Relaxed structures from a DFT study of an adlayer of CH3 on Si-terminated ZrSi2(021) (axes c < a < b)

They can include metastable forms and reference structures, such as a clean host or a free molecule. Learned potentials proposed many of the starting structures, and made any amorphous part.

A slab (C6H18Si36Zr18), relaxed in rev-vdW-DF2 with the first 30 atoms held:
78
Lattice="9.9472 0 0 -3.7619 9.2084 0 0 0 25" pbc="T T F"
Si 2.498 0.55 6
Si 4.559 3.619 6
Si 6.621 6.689 6
Si 7.399 1.712 6.352
Si -0.487 4.781 6.352
Si 1.575 7.851 6.352
Zr 9.669 0.187 7.045
Zr 1.783 3.256 7.045
Zr 3.845 6.326 7.045
Zr 4.782 1.242 7.301
Zr 6.844 4.311 7.301
Zr -1.041 7.381 7.301
Si -0.833 2.787 7.994
Si 1.229 5.856 7.994
Si 3.291 8.926 7.994
Si 2.007 0.879 8.345
Si 4.068 3.949 8.345
Si 6.13 7.018 8.345
Si 5.917 2.707 9.291
Si -1.969 5.777 9.291
Si 0.093 8.846 9.291
Si 8.756 0.8 9.642
Si 0.871 3.869 9.642
Si 2.932 6.939 9.642
Zr 3.141 2.345 10.335
Zr 5.202 5.414 10.335
Zr -2.683 8.484 10.335
Zr 6.14 0.33 10.591
Zr 8.202 3.4 10.591
Zr 0.316 6.469 10.591
Si 4.622 8.028 11.245
Si 0.507 1.892 11.266
Si 2.559 4.96 11.26
Si 5.452 3.006 11.62
Si -2.434 6.09 11.644
Si -0.364 9.16 11.63
Si 7.289 1.776 12.579
Si -0.596 4.845 12.574
Si 1.463 7.949 12.579
Si 4.317 5.987 13.011
Si -3.531 9.092 13.023
Si 2.276 2.913 13.075
Zr 6.645 4.4 13.541
Zr 4.632 1.357 13.57
Zr -1.207 7.517 13.551
Zr -0.404 2.502 13.807
Zr 1.657 5.588 13.804
Zr 3.75 8.602 13.822
Si 4.016 4.003 14.428
Si 6.054 7.07 14.368
Si 1.967 0.883 14.463
Si 7.022 1.969 14.924
Si 1.281 8.05 15.043
Si -1.06 5.179 15.128
H 1.58 4.338 15.613
C 0.496 4.191 15.839
H 0.419 3.079 15.891
C 5.195 7.623 16.021
H 4.349 8.368 16.01
C 1.501 0.943 16.347
C 3.926 4.192 16.354
H 0.423 1.045 16.548
H 4.794 6.743 16.541
H 4.954 4.2 16.748
H 3.402 5.095 16.703
H 5.946 8.103 16.663
H 1.844 0.006 16.812
H 3.423 3.314 16.785
H 7.033 5.774 16.789
H 2.028 1.767 16.851
H 0.418 4.479 16.9
C -1.897 5.371 16.862
C 0.909 8.46 16.894
H 4.512 0.332 17.035
H 7.998 4.379 17.344
H 0.024 7.921 17.265
H -1.302 6.045 17.505
H 1.782 8.159 17.497

A slab (C6H18Si36Zr18), relaxed in rev-vdW-DF2 with the first 30 atoms held:
78
Lattice="9.9472 0 0 -3.7619 9.2084 0 0 0 25" pbc="T T F"
Si 2.498 0.55 6
Si 4.559 3.619 6
Si 6.621 6.689 6
Si 7.399 1.712 6.352
Si -0.487 4.781 6.352
Si 1.575 7.851 6.352
Zr 9.669 0.187 7.045
Zr 1.783 3.256 7.045
Zr 3.845 6.326 7.045
Zr 4.782 1.242 7.301
Zr 6.844 4.311 7.301
Zr -1.041 7.381 7.301
Si -0.833 2.787 7.994
Si 1.229 5.856 7.994
Si 3.291 8.926 7.994
Si 2.007 0.879 8.345
Si 4.068 3.949 8.345
Si 6.13 7.018 8.345
Si 5.917 2.707 9.291
Si -1.969 5.777 9.291
Si 0.093 8.846 9.291
Si 8.756 0.8 9.642
Si 0.871 3.869 9.642
Si 2.932 6.939 9.642
Zr 3.141 2.345 10.335
Zr 5.202 5.414 10.335
Zr -2.683 8.484 10.335
Zr 6.14 0.33 10.591
Zr 8.202 3.4 10.591
Zr 0.316 6.469 10.591
Si 0.498 1.886 11.241
Si 4.617 8.029 11.238
Si 2.571 4.957 11.274
Si 5.461 3.01 11.635
Si -2.414 6.069 11.642
Si -0.361 9.174 11.628
Si 7.293 1.777 12.568
Si -0.544 4.818 12.596
Si 1.453 7.939 12.579
Si 4.329 5.966 13.032
Si -3.559 9.065 12.971
Si 2.299 2.94 13.069
Zr -1.224 7.521 13.537
Zr 4.635 1.359 13.57
Zr 6.691 4.408 13.577
Zr -0.386 2.407 13.794
Zr 1.687 5.594 13.82
Zr 3.746 8.608 13.829
Si 6.05 7.075 14.349
Si 1.948 0.902 14.377
Si 4.067 3.984 14.475
Si 7.097 1.905 15.04
Si -1.007 5.178 14.951
Si 1.263 8.065 15.025
H 1.429 4.531 15.874
C 1.083 1.46 16.019
H 0.026 1.855 15.99
C 5.234 7.622 16.014
H 4.341 8.313 16.013
C 0.402 4.791 16.235
C 3.877 4.264 16.387
H 1.693 2.213 16.534
H 4.904 6.732 16.565
H 5.979 8.153 16.622
H 0.994 0.584 16.678
H 3.342 5.183 16.666
H 0.124 3.913 16.836
H 4.889 4.311 16.817
C 0.675 8.449 16.831
H 4.193 0.309 16.934
C 6.843 2.156 16.943
H 3.364 3.409 16.853
H 0.495 5.655 16.908
H -0.231 7.872 17.076
H 5.789 2.046 17.236
H 7.188 3.158 17.244
H 7.432 1.399 17.488
H 1.47 8.203 17.555

A slab (C7H21Si36Zr18), relaxed in rev-vdW-DF2 with the first 30 atoms held:
82
Lattice="9.9472 0 0 -3.7619 9.2084 0 0 0 25" pbc="T T F"
Si 2.498 0.55 6
Si 4.559 3.619 6
Si 6.621 6.689 6
Si 7.399 1.712 6.352
Si -0.487 4.781 6.352
Si 1.575 7.851 6.352
Zr 9.669 0.187 7.045
Zr 1.783 3.256 7.045
Zr 3.845 6.326 7.045
Zr 4.782 1.242 7.301
Zr 6.844 4.311 7.301
Zr -1.041 7.381 7.301
Si -0.833 2.787 7.994
Si 1.229 5.856 7.994
Si 3.291 8.926 7.994
Si 2.007 0.879 8.345
Si 4.068 3.949 8.345
Si 6.13 7.018 8.345
Si 5.917 2.707 9.291
Si -1.969 5.777 9.291
Si 0.093 8.846 9.291
Si 8.756 0.8 9.642
Si 0.871 3.869 9.642
Si 2.932 6.939 9.642
Zr 3.141 2.345 10.335
Zr 5.202 5.414 10.335
Zr -2.683 8.484 10.335
Zr 6.14 0.33 10.591
Zr 8.202 3.4 10.591
Zr 0.316 6.469 10.591
Si 4.621 8.029 11.241
Si 0.494 1.893 11.257
Si 2.558 4.963 11.27
Si 5.474 3.001 11.629
Si -2.411 6.07 11.642
Si -0.351 9.157 11.625
Si 7.303 1.765 12.586
Si -0.573 4.832 12.627
Si 1.471 7.931 12.584
Si 4.341 5.96 13.022
Si -3.534 9.062 12.985
Si 2.292 2.932 13.057
Zr 6.695 4.389 13.547
Zr -1.197 7.508 13.535
Zr 4.64 1.345 13.553
Zr 1.695 5.601 13.842
Zr 3.757 8.602 13.834
Zr -0.398 2.419 13.858
Si 1.979 0.889 14.386
Si 4.08 3.955 14.448
Si 6.077 7.054 14.371
Si 7.081 1.907 15.067
Si 1.269 8.075 15.06
Si -1.174 5.282 15.272
H 1.284 4.044 15.47
C 0.464 4.541 16.043
C 5.206 7.616 16.013
H 4.382 8.388 15.991
C 1.113 1.305 16.07
H 0.037 1.632 16.068
C 3.76 4.327 16.324
H 3.208 5.257 16.534
H 4.778 6.747 16.526
H 1.687 2.048 16.639
H 1.093 0.374 16.655
H 0.904 5.345 16.659
H 5.955 8.073 16.674
H 3.218 3.493 16.794
H 0.162 3.756 16.753
H 4.742 4.396 16.816
C 0.868 8.384 16.927
C 6.706 2.094 16.956
H 6.894 5.569 16.964
C -1.96 5.681 17.002
H 4.015 0.079 17.062
H 5.632 1.996 17.168
H 7.047 3.073 17.323
H -1.747 6.724 17.289
H 0.32 7.531 17.358
H 7.239 1.306 17.514
H 1.806 8.516 17.489
H -1.569 5.019 17.793

A slab (C7H21Si36Zr18), relaxed in rev-vdW-DF2 with the first 30 atoms held:
82
Lattice="9.9472 0 0 -3.7619 9.2084 0 0 0 25" pbc="T T F"
Si 2.498 0.55 6
Si 4.559 3.619 6
Si 6.621 6.689 6
Si 7.399 1.712 6.352
Si -0.487 4.781 6.352
Si 1.575 7.851 6.352
Zr 9.669 0.187 7.045
Zr 1.783 3.256 7.045
Zr 3.845 6.326 7.045
Zr 4.782 1.242 7.301
Zr 6.844 4.311 7.301
Zr -1.041 7.381 7.301
Si -0.833 2.787 7.994
Si 1.229 5.856 7.994
Si 3.291 8.926 7.994
Si 2.007 0.879 8.345
Si 4.068 3.949 8.345
Si 6.13 7.018 8.345
Si 5.917 2.707 9.291
Si -1.969 5.777 9.291
Si 0.093 8.846 9.291
Si 8.756 0.8 9.642
Si 0.871 3.869 9.642
Si 2.932 6.939 9.642
Zr 3.141 2.345 10.335
Zr 5.202 5.414 10.335
Zr -2.683 8.484 10.335
Zr 6.14 0.33 10.591
Zr 8.202 3.4 10.591
Zr 0.316 6.469 10.591
Si 4.625 8.033 11.241
Si 0.498 1.894 11.271
Si 2.558 4.966 11.256
Si 5.46 3.001 11.625
Si -2.407 6.075 11.642
Si -0.346 9.145 11.629
Si 7.284 1.778 12.583
Si -0.564 4.841 12.626
Si 1.49 7.919 12.585
Si 4.345 5.984 12.984
Si -3.513 9.075 13.024
Si 2.276 2.907 13.058
Zr 6.667 4.408 13.535
Zr -1.168 7.489 13.548
Zr 4.633 1.334 13.553
Zr -0.422 2.452 13.841
Zr 3.768 8.616 13.833
Zr 1.735 5.592 13.856
Si 4.047 3.972 14.386
Si 6.077 7.053 14.371
Si 2.005 0.866 14.45
Si 7.074 1.908 15.058
Si 1.277 8.071 15.067
Si -1.198 5.215 15.264
H 0.856 3.384 15.486
C 0.088 3.966 16.049
C 5.23 7.65 16.013
H 4.208 8.13 15.992
C 3.325 4.618 16.065
H 2.607 5.484 16.061
C 1.567 1.008 16.334
H 5.879 8.37 16.526
H 0.502 1.171 16.561
H 2.86 3.803 16.635
H -0.503 3.267 16.666
H 4.173 5 16.651
H 5.084 6.785 16.674
H 1.878 0.068 16.815
H 2.145 1.82 16.8
H 0.705 4.541 16.756
C 6.624 2.172 16.922
H -2.15 6.869 16.945
H 5.547 2.365 17.049
C -1.866 5.808 16.988
C 0.981 8.332 16.962
H 4.415 0.149 17.185
H 7.176 3.027 17.341
H 7.179 5.239 17.266
H 0.22 7.631 17.336
H 6.885 1.27 17.497
H 1.924 8.147 17.505
H -1.117 5.679 17.787

A slab (C7H21Si36Zr18), relaxed in rev-vdW-DF2 with the first 30 atoms held:
82
Lattice="9.9472 0 0 -3.7619 9.2084 0 0 0 25" pbc="T T F"
Si 2.498 0.55 6
Si 4.559 3.619 6
Si 6.621 6.689 6
Si 7.399 1.712 6.352
Si -0.487 4.781 6.352
Si 1.575 7.851 6.352
Zr 9.669 0.187 7.045
Zr 1.783 3.256 7.045
Zr 3.845 6.326 7.045
Zr 4.782 1.242 7.301
Zr 6.844 4.311 7.301
Zr -1.041 7.381 7.301
Si -0.833 2.787 7.994
Si 1.229 5.856 7.994
Si 3.291 8.926 7.994
Si 2.007 0.879 8.345
Si 4.068 3.949 8.345
Si 6.13 7.018 8.345
Si 5.917 2.707 9.291
Si -1.969 5.777 9.291
Si 0.093 8.846 9.291
Si 8.756 0.8 9.642
Si 0.871 3.869 9.642
Si 2.932 6.939 9.642
Zr 3.141 2.345 10.335
Zr 5.202 5.414 10.335
Zr -2.683 8.484 10.335
Zr 6.14 0.33 10.591
Zr 8.202 3.4 10.591
Zr 0.316 6.469 10.591
Si 4.624 8.033 11.242
Si 0.497 1.894 11.27
Si 2.558 4.966 11.258
Si 5.462 3.001 11.625
Si -2.408 6.075 11.642
Si -0.346 9.145 11.629
Si 7.286 1.777 12.584
Si -0.567 4.842 12.627
Si 1.489 7.919 12.587
Si 4.345 5.983 12.986
Si -3.514 9.074 13.021
Si 2.277 2.908 13.056
Zr 6.668 4.407 13.535
Zr -1.171 7.49 13.547
Zr 4.635 1.335 13.553
Zr -0.42 2.451 13.842
Zr 3.767 8.616 13.835
Zr 1.733 5.592 13.86
Si 2.006 0.866 14.447
Si 4.05 3.969 14.387
Si 6.077 7.053 14.372
Si 7.076 1.911 15.061
Si 1.274 8.071 15.067
Si -1.214 5.232 15.274
H 0.876 3.44 15.456
C 0.104 4.003 16.035
C 5.227 7.647 16.013
H 4.203 8.124 15.991
C 3.345 4.611 16.075
H 2.64 5.487 16.075
C 1.529 1.026 16.319
H 0.457 1.183 16.522
H 5.872 8.368 16.53
H -0.464 3.282 16.648
H 2.87 3.8 16.642
H 0.714 4.58 16.747
H 4.202 4.975 16.659
H 5.08 6.78 16.672
H 1.833 0.091 16.814
H 2.091 1.844 16.793
C 6.656 2.157 16.934
C -1.878 5.792 17.01
H -2.227 6.833 16.975
C 0.943 8.356 16.952
H 5.604 2.448 17.077
H 4.424 0.191 17.159
H 7.212 5.167 17.313
H 0.135 7.7 17.307
H 7.291 2.939 17.378
H 6.834 1.215 17.477
H 1.858 8.126 17.524
H -1.102 5.71 17.79

A slab (C7H21Si36Zr18), relaxed in rev-vdW-DF2 with the first 30 atoms held:
82
Lattice="9.9472 0 0 -3.7619 9.2084 0 0 0 25" pbc="T T F"
Si 2.498 0.55 6
Si 4.559 3.619 6
Si 6.621 6.689 6
Si 7.399 1.712 6.352
Si -0.487 4.781 6.352
Si 1.575 7.851 6.352
Zr 9.669 0.187 7.045
Zr 1.783 3.256 7.045
Zr 3.845 6.326 7.045
Zr 4.782 1.242 7.301
Zr 6.844 4.311 7.301
Zr -1.041 7.381 7.301
Si -0.833 2.787 7.994
Si 1.229 5.856 7.994
Si 3.291 8.926 7.994
Si 2.007 0.879 8.345
Si 4.068 3.949 8.345
Si 6.13 7.018 8.345
Si 5.917 2.707 9.291
Si -1.969 5.777 9.291
Si 0.093 8.846 9.291
Si 8.756 0.8 9.642
Si 0.871 3.869 9.642
Si 2.932 6.939 9.642
Zr 3.141 2.345 10.335
Zr 5.202 5.414 10.335
Zr -2.683 8.484 10.335
Zr 6.14 0.33 10.591
Zr 8.202 3.4 10.591
Zr 0.316 6.469 10.591
Si 2.56 4.959 11.242
Si 0.497 1.893 11.27
Si 4.617 8.032 11.258
Si 5.474 3.001 11.642
Si -2.412 6.087 11.625
Si -0.35 9.14 11.629
Si 7.312 1.763 12.627
Si -0.589 4.861 12.584
Si 1.48 7.905 12.587
Si 2.28 2.891 13.022
Si 4.352 5.993 12.986
Si -3.53 9.07 13.056
Zr 4.634 1.321 13.547
Zr 6.689 4.439 13.535
Zr -1.183 7.483 13.554
Zr -0.366 2.531 13.841
Zr 1.696 5.532 13.835
Zr 3.726 8.558 13.859
Si 2.019 0.885 14.447
Si 4.016 3.985 14.372
Si 6.105 7.028 14.387
Si -0.793 5.004 15.061
Si 1.257 8.046 15.067
Si 6.71 2.213 15.272
H 9.161 0.959 15.458
C 8.347 1.461 16.035
C 3.145 4.547 16.013
H 2.315 5.313 15.991
C 5.243 7.439 16.075
H 4.166 7.76 16.074
C 1.695 1.263 16.321
H 1.142 2.194 16.526
H 2.723 3.677 16.53
H 8.797 2.261 16.648
H 5.815 8.184 16.642
H 8.043 0.679 16.747
H 3.892 5.012 16.671
H 5.229 6.507 16.659
H 1.152 0.431 16.794
H 2.676 1.335 16.814
C -1.175 5.298 16.935
H 4.847 2.543 16.973
C 5.942 2.624 17.007
C 0.869 8.248 16.952
H -1.838 6.165 17.081
H -0.202 8.113 17.16
H 4.934 0.037 17.305
H 6.187 3.659 17.299
H -1.661 4.416 17.379
H -0.234 5.485 17.477
H 1.429 7.49 17.524
H 6.318 1.947 17.792

A slab (C8H24Si36Zr18), relaxed in rev-vdW-DF2 with the first 30 atoms held:
86
Lattice="9.9472 0 0 -3.7619 9.2084 0 0 0 25" pbc="T T F"
Si 2.498 0.55 6
Si 4.559 3.619 6
Si 6.621 6.689 6
Si 7.399 1.712 6.352
Si -0.487 4.781 6.352
Si 1.575 7.851 6.352
Zr 9.669 0.187 7.045
Zr 1.783 3.256 7.045
Zr 3.845 6.326 7.045
Zr 4.782 1.242 7.301
Zr 6.844 4.311 7.301
Zr -1.041 7.381 7.301
Si -0.833 2.787 7.994
Si 1.229 5.856 7.994
Si 3.291 8.926 7.994
Si 2.007 0.879 8.345
Si 4.068 3.949 8.345
Si 6.13 7.018 8.345
Si 5.917 2.707 9.291
Si -1.969 5.777 9.291
Si 0.093 8.846 9.291
Si 8.756 0.8 9.642
Si 0.871 3.869 9.642
Si 2.932 6.939 9.642
Zr 3.141 2.345 10.335
Zr 5.202 5.414 10.335
Zr -2.683 8.484 10.335
Zr 6.14 0.33 10.591
Zr 8.202 3.4 10.591
Zr 0.316 6.469 10.591
Si 4.615 8.031 11.248
Si 0.501 1.892 11.279
Si 2.556 4.96 11.251
Si 5.464 2.989 11.63
Si -2.418 6.094 11.628
Si -0.351 9.146 11.623
Si 7.286 1.766 12.629
Si -0.599 4.877 12.601
Si 1.469 7.919 12.57
Si 4.327 5.977 12.977
Si 2.277 2.912 13.052
Si -3.538 9.093 13.05
Zr 6.654 4.428 13.511
Zr 4.617 1.315 13.558
Zr -1.195 7.519 13.552
Zr -0.415 2.54 13.837
Zr 1.68 5.6 13.811
Zr 3.706 8.565 13.83
Si 6.062 7.047 14.348
Si 4.034 3.985 14.397
Si 1.968 0.916 14.483
Si 1.217 8.076 15.08
Si -1.25 5.218 15.234
Si 6.7 2.235 15.277
H 0.918 3.355 15.405
H 9.289 1.11 15.507
C 0.338 4.208 15.844
C 8.368 1.488 16.019
C 5.213 7.481 16.032
H 4.136 7.806 16.013
H 1.126 4.959 16.067
C 3.56 4.512 16.2
H 3.042 5.489 16.265
C 1.864 0.975 16.422
H 8.057 0.601 16.589
H 5.171 6.567 16.638
H 5.783 8.238 16.586
H 2.947 3.751 16.703
H 2.85 1.285 16.801
H 8.685 2.218 16.783
H 4.492 4.623 16.77
H -2.068 9.156 16.785
H 1.101 1.628 16.866
H 0.059 3.864 16.854
H 4.859 2.356 17.039
C -1.744 5.678 17.046
C 1.113 8.086 17.021
C 5.954 2.412 17.059
H -2.579 6.388 17.07
H 1.257 7.064 17.409
H 0.149 8.46 17.392
H 1.91 8.72 17.439
H 6.237 3.375 17.514
H 7.907 4.776 17.608
H -0.89 6.138 17.57
H 6.322 1.607 17.715

A slab (C8H24Si36Zr18), relaxed in rev-vdW-DF2 with the first 30 atoms held:
86
Lattice="9.9472 0 0 -3.7619 9.2084 0 0 0 25" pbc="T T F"
Si 2.498 0.55 6
Si 4.559 3.619 6
Si 6.621 6.689 6
Si 7.399 1.712 6.352
Si -0.487 4.781 6.352
Si 1.575 7.851 6.352
Zr 9.669 0.187 7.045
Zr 1.783 3.256 7.045
Zr 3.845 6.326 7.045
Zr 4.782 1.242 7.301
Zr 6.844 4.311 7.301
Zr -1.041 7.381 7.301
Si -0.833 2.787 7.994
Si 1.229 5.856 7.994
Si 3.291 8.926 7.994
Si 2.007 0.879 8.345
Si 4.068 3.949 8.345
Si 6.13 7.018 8.345
Si 5.917 2.707 9.291
Si -1.969 5.777 9.291
Si 0.093 8.846 9.291
Si 8.756 0.8 9.642
Si 0.871 3.869 9.642
Si 2.932 6.939 9.642
Zr 3.141 2.345 10.335
Zr 5.202 5.414 10.335
Zr -2.683 8.484 10.335
Zr 6.14 0.33 10.591
Zr 8.202 3.4 10.591
Zr 0.316 6.469 10.591
Si 0.492 1.898 11.237
Si 4.627 8.036 11.222
Si 2.57 4.955 11.272
Si 5.443 3.021 11.627
Si -2.425 6.056 11.622
Si -0.367 9.156 11.637
Si 7.276 1.787 12.546
Si 1.502 7.91 12.553
Si -0.685 4.885 12.741
Si -3.556 9.081 12.941
Si 2.262 2.956 13.05
Si 4.309 5.978 13.034
Zr 4.6 1.372 13.577
Zr 6.612 4.41 13.571
Zr -1.261 7.514 13.584
Zr 3.788 8.677 13.739
Zr -0.411 2.424 13.81
Zr 1.68 5.616 13.791
Si 6.057 7.102 14.34
Si 1.903 0.938 14.354
Si 3.975 3.978 14.498
Si 0.998 8.181 14.893
Si 7.105 1.95 15.02
H 0.96 4.684 15.738
H 2.741 6.319 15.729
H -0.646 3.921 15.921
H 4.561 8.645 15.897
C 1.083 1.49 16.015
H -0.01 1.77 16.011
C 5.268 7.77 15.971
C 2.088 7.149 16.116
H 6.77 4.608 16.17
Si -1.212 6.296 16.159
C -0.015 4.765 16.27
C 3.782 4.011 16.432
H 1.637 2.323 16.464
H 4.764 6.983 16.542
H 2.793 7.821 16.619
H 6.08 8.182 16.586
H 1.112 0.642 16.716
H 4.092 3.032 16.827
H 2.772 4.228 16.805
C 6.668 1.751 16.906
H 4.469 4.76 16.853
C 7.251 5.31 16.883
H 1.445 6.712 16.892
H 5.798 1.087 17.034
H 0.255 4.54 17.321
H 6.465 5.959 17.289
H 7.53 1.299 17.425
H 6.446 2.713 17.388
H -0.107 8.174 17.573
H 7.624 4.683 17.713
C -0.885 7.406 17.697
H -1.823 7.94 17.928
H -0.639 6.795 18.584

A slab (C8H24Si36Zr18), relaxed in rev-vdW-DF2 with the first 30 atoms held:
86
Lattice="9.9472 0 0 -3.7619 9.2084 0 0 0 25" pbc="T T F"
Si 2.498 0.55 6
Si 4.559 3.619 6
Si 6.621 6.689 6
Si 7.399 1.712 6.352
Si -0.487 4.781 6.352
Si 1.575 7.851 6.352
Zr 9.669 0.187 7.045
Zr 1.783 3.256 7.045
Zr 3.845 6.326 7.045
Zr 4.782 1.242 7.301
Zr 6.844 4.311 7.301
Zr -1.041 7.381 7.301
Si -0.833 2.787 7.994
Si 1.229 5.856 7.994
Si 3.291 8.926 7.994
Si 2.007 0.879 8.345
Si 4.068 3.949 8.345
Si 6.13 7.018 8.345
Si 5.917 2.707 9.291
Si -1.969 5.777 9.291
Si 0.093 8.846 9.291
Si 8.756 0.8 9.642
Si 0.871 3.869 9.642
Si 2.932 6.939 9.642
Zr 3.141 2.345 10.335
Zr 5.202 5.414 10.335
Zr -2.683 8.484 10.335
Zr 6.14 0.33 10.591
Zr 8.202 3.4 10.591
Zr 0.316 6.469 10.591
Si 2.557 4.967 11.248
Si 0.5 1.89 11.279
Si 4.621 8.035 11.251
Si 5.453 3.003 11.628
Si -2.401 6.089 11.63
Si -0.352 9.143 11.623
Si 7.268 1.779 12.602
Si -0.579 4.865 12.628
Si 1.472 7.923 12.57
Si 2.254 2.905 13.049
Si 4.349 6.011 12.977
Si -3.535 9.07 13.052
Zr 6.664 4.443 13.511
Zr 4.596 1.33 13.551
Zr -1.172 7.506 13.557
Zr -0.445 2.495 13.837
Zr 1.719 5.608 13.83
Zr 3.699 8.604 13.813
Si 4.017 3.999 14.348
Si 6.084 7.036 14.394
Si 1.958 0.901 14.483
Si 1.23 8.097 15.08
Si 6.7 2.255 15.236
Si -1.237 5.23 15.276
H 9.245 0.954 15.404
H 0.793 3.266 15.504
C 8.24 1.175 15.849
C 0.094 3.976 16.016
C 3.3 4.622 16.034
H 2.599 5.501 16.014
H 7.842 0.165 16.083
C 5.41 7.284 16.194
H 4.31 7.397 16.257
C 1.863 0.977 16.421
H 2.809 3.811 16.587
H 0.796 4.605 16.58
H 4.135 4.998 16.64
H 5.884 8.138 16.697
H 2.751 1.52 16.784
H -0.456 3.407 16.784
H 5.654 6.379 16.767
H -1.818 9.156 16.801
H 0.971 1.442 16.864
H 8.46 1.574 16.853
C 6.077 2.521 17.046
H -2.048 6.884 17.04
C 1.176 8.178 17.022
H 5.089 2.997 17.069
C -1.691 5.846 17.058
H 0.88 7.2 17.433
H 2.177 8.42 17.415
H 0.469 8.932 17.395
H 7.463 5.223 17.505
H 6.003 1.555 17.571
H 6.781 3.159 17.609
H -0.813 5.803 17.722

A slab (C8H24Si36Zr18), relaxed in rev-vdW-DF2 with the first 30 atoms held:
86
Lattice="9.9472 0 0 -3.7619 9.2084 0 0 0 25" pbc="T T F"
Si 2.498 0.55 6
Si 4.559 3.619 6
Si 6.621 6.689 6
Si 7.399 1.712 6.352
Si -0.487 4.781 6.352
Si 1.575 7.851 6.352
Zr 9.669 0.187 7.045
Zr 1.783 3.256 7.045
Zr 3.845 6.326 7.045
Zr 4.782 1.242 7.301
Zr 6.844 4.311 7.301
Zr -1.041 7.381 7.301
Si -0.833 2.787 7.994
Si 1.229 5.856 7.994
Si 3.291 8.926 7.994
Si 2.007 0.879 8.345
Si 4.068 3.949 8.345
Si 6.13 7.018 8.345
Si 5.917 2.707 9.291
Si -1.969 5.777 9.291
Si 0.093 8.846 9.291
Si 8.756 0.8 9.642
Si 0.871 3.869 9.642
Si 2.932 6.939 9.642
Zr 3.141 2.345 10.335
Zr 5.202 5.414 10.335
Zr -2.683 8.484 10.335
Zr 6.14 0.33 10.591
Zr 8.202 3.4 10.591
Zr 0.316 6.469 10.591
Si 0.496 1.889 11.213
Si 2.561 4.969 11.247
Si 4.626 8.023 11.201
Si -0.367 9.163 11.645
Si 5.47 3.011 11.658
Si -2.406 6.056 11.667
Si 7.311 1.778 12.531
Si 1.457 7.941 12.575
Si -0.581 4.85 12.684
Si -3.558 9.072 12.924
Si 2.274 2.948 12.985
Si 4.315 5.974 12.956
Zr -1.265 7.494 13.644
Zr 4.64 1.35 13.652
Zr 6.651 4.424 13.701
Zr 3.759 8.621 13.719
Zr -0.367 2.394 13.765
Zr 1.751 5.596 13.849
Si 1.924 0.934 14.303
Si 5.984 7.109 14.317
Si 3.984 3.969 14.377
Si 7.228 1.861 15.025
Si 1.302 8.06 14.97
H 0.538 4.089 15.609
Si -1.6 5.488 15.678
H 4.618 1.278 15.944
H -0.005 1.744 15.946
C 5.087 7.706 15.929
H -1.477 8.107 15.905
H 4.178 8.37 15.852
C 1.066 1.402 15.976
H 6.067 4.134 15.994
C 3.241 4.588 16.058
H 2.576 5.493 16.061
C 4.565 0.203 16.283
C -0.109 4.549 16.392
H 1.639 2.164 16.521
C 6.782 4.787 16.549
H 4.719 6.849 16.507
C -1.493 7.192 16.543
H 1.006 0.509 16.615
H 2.7 3.785 16.576
H 5.768 8.292 16.56
H 3.573 0.076 16.725
H 4.076 4.896 16.705
C 7.234 1.728 16.98
H 0.534 5.225 16.976
H 6.2 5.616 16.966
H 5.317 0.161 17.082
H -0.413 3.724 17.053
H -0.581 7.225 17.153
H -2.372 7.326 17.191
H 7.353 0.673 17.267
H 8.106 2.268 17.381
H 7.14 4.16 17.375
H 6.333 2.122 17.471

A slab (C9H27Si36Zr18), relaxed in rev-vdW-DF2 with the first 30 atoms held:
90
Lattice="9.9472 0 0 -3.7619 9.2084 0 0 0 25" pbc="T T F"
Si 2.498 0.55 6
Si 4.559 3.619 6
Si 6.621 6.689 6
Si 7.399 1.712 6.352
Si -0.487 4.781 6.352
Si 1.575 7.851 6.352
Zr 9.669 0.187 7.045
Zr 1.783 3.256 7.045
Zr 3.845 6.326 7.045
Zr 4.782 1.242 7.301
Zr 6.844 4.311 7.301
Zr -1.041 7.381 7.301
Si -0.833 2.787 7.994
Si 1.229 5.856 7.994
Si 3.291 8.926 7.994
Si 2.007 0.879 8.345
Si 4.068 3.949 8.345
Si 6.13 7.018 8.345
Si 5.917 2.707 9.291
Si -1.969 5.777 9.291
Si 0.093 8.846 9.291
Si 8.756 0.8 9.642
Si 0.871 3.869 9.642
Si 2.932 6.939 9.642
Zr 3.141 2.345 10.335
Zr 5.202 5.414 10.335
Zr -2.683 8.484 10.335
Zr 6.14 0.33 10.591
Zr 8.202 3.4 10.591
Zr 0.316 6.469 10.591
Si 0.495 1.894 11.236
Si 2.558 4.971 11.244
Si 4.619 8.039 11.241
Si 5.497 3.024 11.599
Si -2.416 6.056 11.622
Si -0.355 9.151 11.614
Si 7.274 1.797 12.586
Si -0.645 4.877 12.734
Si 1.393 7.981 12.716
Si -3.557 9.084 12.936
Si 2.269 2.953 13.012
Si 4.313 5.995 12.992
Zr 4.601 1.43 13.539
Zr -1.303 7.532 13.497
Zr 6.636 4.443 13.635
Zr -0.397 2.399 13.796
Zr 1.705 5.561 13.788
Zr 3.772 8.672 13.844
Si 1.975 0.938 14.341
Si 6.024 7.082 14.331
Si 4.003 4.003 14.41
Si 7.158 1.973 15.22
H 2.888 7.122 15.233
H 1.147 7.065 15.668
H -0.831 7.876 15.679
Si 5.284 0.246 15.76
H 0.39 5.06 15.778
C 2.1 7.59 15.892
H 4.542 8.654 15.928
C 1.154 1.388 16.026
H 0.037 1.478 16.016
H -0.344 3.447 16.028
Si -2.046 5.399 16.016
C 5.265 7.788 15.968
C 3.343 4.418 16.185
C -0.374 4.498 16.347
H 2.33 4.845 16.309
C -1.314 7.168 16.401
H 1.575 2.307 16.452
H 4.785 7.002 16.563
H 6.074 8.228 16.565
H 1.337 0.574 16.745
H 3.339 3.471 16.747
H 4.047 5.1 16.681
H 2.417 7.329 16.916
H -2.069 7.777 16.912
H -0.513 6.982 17.139
C 7.448 2.042 17.164
H 8.255 2.745 17.401
H -0.052 4.513 17.405
H 7.757 1.047 17.523
C 4.82 0.516 17.591
H 6.151 4.434 17.61
H 6.568 2.353 17.736
C 6.904 5.231 17.654
H 4.515 1.557 17.772
H 0.183 9.084 17.79
H 6.386 6.171 17.89
H 5.609 0.246 18.31
H 7.584 5.01 18.495
